Relaxed structures: Fm-3m Th(100) on Fm-3m SrO(100)

5 cells of Th(100) on 5 of SrO(100), with [03-1] along [01-3]; the film is strained by +2.5% and +2.5% in the plane and −2.0% along its normal. The learned potential PET-MAD placed the film on the substrate, for up to three pairs of terminations. DFT then relaxed up to 6 Å on each side of the interface, with the rest of the substrate held and the rest of the film rigid, and the same atoms of each slab alone.

The interface (O35Sr35Th25), relaxed in r2SCAN+rVV10:
95
Lattice="3.6408 7.2816 0 -7.2816 3.6408 0 0 0 40.96" pbc="T T F"
Sr 0 0 6.818
Sr -3.641 3.641 6.818
Sr 0 3.641 6.818
Sr -3.641 7.282 6.818
Sr 0 7.282 6.818
O -1.821 1.816 6.888
O -5.462 5.457 6.888
O -1.822 5.457 6.888
O 1.819 5.457 6.888
O -1.822 9.098 6.888
O -0.001 0.001 9.369
Sr -1.82 1.822 9.368
O -3.642 3.642 9.369
O -0.001 3.642 9.369
Sr -5.461 5.463 9.368
Sr -1.82 5.463 9.368
Sr 1.821 5.463 9.368
O -3.642 7.283 9.369
O -0.001 7.283 9.369
Sr -1.82 9.104 9.368
Sr 0 0 11.949
O -1.82 1.82 11.949
Sr -3.641 3.641 11.949
Sr 0 3.641 11.949
O -5.461 5.461 11.949
O -1.82 5.461 11.949
O 1.82 5.461 11.949
Sr -3.641 7.282 11.949
Sr 0 7.282 11.949
O -1.82 9.102 11.949
O 0 0 14.524
Sr -1.82 1.82 14.524
O -3.641 3.641 14.524
O 0 3.641 14.524
Sr -5.461 5.461 14.524
Sr -1.82 5.461 14.524
Sr 1.82 5.461 14.524
O -3.641 7.282 14.524
O 0 7.282 14.524
Sr -1.82 9.102 14.524
Sr 0 0 17.098
O -1.82 1.82 17.098
Sr -3.641 3.641 17.098
Sr 0 3.641 17.098
O -5.461 5.461 17.098
O -1.82 5.461 17.098
O 1.82 5.461 17.098
Sr -3.641 7.282 17.098
Sr 0 7.282 17.098
O -1.82 9.102 17.098
Sr 1.822 5.461 19.589
Sr -1.827 1.825 19.679
O -3.64 3.64 19.748
O -0.031 3.609 19.659
O -7.249 3.672 19.66
Sr -5.451 5.456 19.68
Sr -1.824 5.452 19.68
O -3.608 7.249 19.659
O -0.03 7.314 19.66
Sr -1.815 9.11 19.68
O 1.822 5.461 21.912
Sr 0.022 3.686 22.187
Sr -3.685 7.299 22.188
Sr 0.049 7.264 22.186
Sr -3.655 10.874 22.189
O -1.811 1.735 22.384
Sr -3.639 3.64 22.419
O -5.465 5.545 22.381
O -1.734 5.466 22.382
O -1.902 9.094 22.38
Th -1.634 1.32 24.907
Th -1.318 5.64 24.907
Th -5.639 5.963 24.911
Th -2.319 8.917 24.908
Th -3.639 3.638 25.841
Th 1.823 5.46 27.157
Th -0.9 3.396 27.582
Th -6.375 3.88 27.582
Th -3.395 6.376 27.581
Th -0.237 8.183 27.582
Th -3.638 3.638 30.004
Th -0.725 5.822 30.004
Th -5.822 6.55 30.004
Th 2.187 8.006 30.004
Th -2.91 8.735 30.004
Th -1.089 3.275 32.229
Th -6.186 4.003 32.229
Th 1.823 5.46 32.229
Th -3.274 6.188 32.229
Th -0.361 8.372 32.229
Th -1.455 0.73 34.445
Th 1.457 2.914 34.445
Th -3.64 3.642 34.445
Th -0.727 5.827 34.445
Th -2.912 8.739 34.445

The strained slab of Fm-3m Th(100) alone (Th25), relaxed in r2SCAN+rVV10:
25
Lattice="3.6408 7.2816 0 -7.2816 3.6408 0 0 0 22.4" pbc="T T F"
Th -3.619 3.622 6.411
Th -0.707 5.807 6.411
Th -5.804 6.535 6.411
Th 2.206 7.991 6.411
Th -2.891 8.719 6.411
Th -1.071 3.258 8.724
Th -6.168 3.986 8.724
Th 1.842 5.442 8.724
Th -3.255 6.171 8.724
Th -0.342 8.355 8.724
Th -3.619 3.622 11.212
Th -0.706 5.806 11.212
Th -5.803 6.534 11.212
Th 2.206 7.99 11.212
Th -2.891 8.719 11.212
Th -1.071 3.259 13.437
Th -6.168 3.987 13.437
Th 1.842 5.444 13.437
Th -3.255 6.172 13.437
Th -0.342 8.356 13.437
Th -3.621 3.626 15.653
Th -0.708 5.811 15.653
Th -5.805 6.539 15.653
Th 2.204 7.995 15.653
Th -2.893 8.723 15.653
